Relaxed surfaces of NbTaP8Si4 (Pm)

Miller indices refer to the conventional cell with roughly a = 6.1 Å, b = 3.5 Å, c = 12.7 Å, beta = 99.2°. A slab's termination, or an adsorbate's site, needn't be the most stable one. Unless it was free, the lattice is the bulk crystal's, which may come from another functional.

A (001) slab (2 Nb, 16 P, 8 Si and 2 Ta atoms), relaxed in r2SCAN+D4:
28
Lattice="3.5234 0 0 0 12.2036 0 0 0 24.2428" pbc="T T F"
P 0 2.04 7.449
P 0 8.141 7.449
P 1.762 5.081 7.466
P 1.762 11.182 7.466
Si 1.762 1.021 8.419
Si 0 4.066 8.44
Si 1.762 7.123 8.419
Si 0 10.168 8.44
P 1.762 1.024 10.635
P 1.762 7.126 10.635
P 0 4.059 10.663
P 0 10.161 10.663
Nb 0 0.015 12.122
Ta 1.762 3.032 12.122
Nb 0 6.117 12.122
Ta 1.762 9.134 12.122
P 1.762 1.024 13.609
P 0 4.059 13.581
P 1.762 7.126 13.609
P 0 10.161 13.581
Si 1.762 1.021 15.824
Si 0 4.066 15.803
Si 1.762 7.123 15.824
Si 0 10.168 15.803
P 0 2.04 16.795
P 1.762 5.081 16.778
P 0 8.142 16.795
P 1.762 11.182 16.778
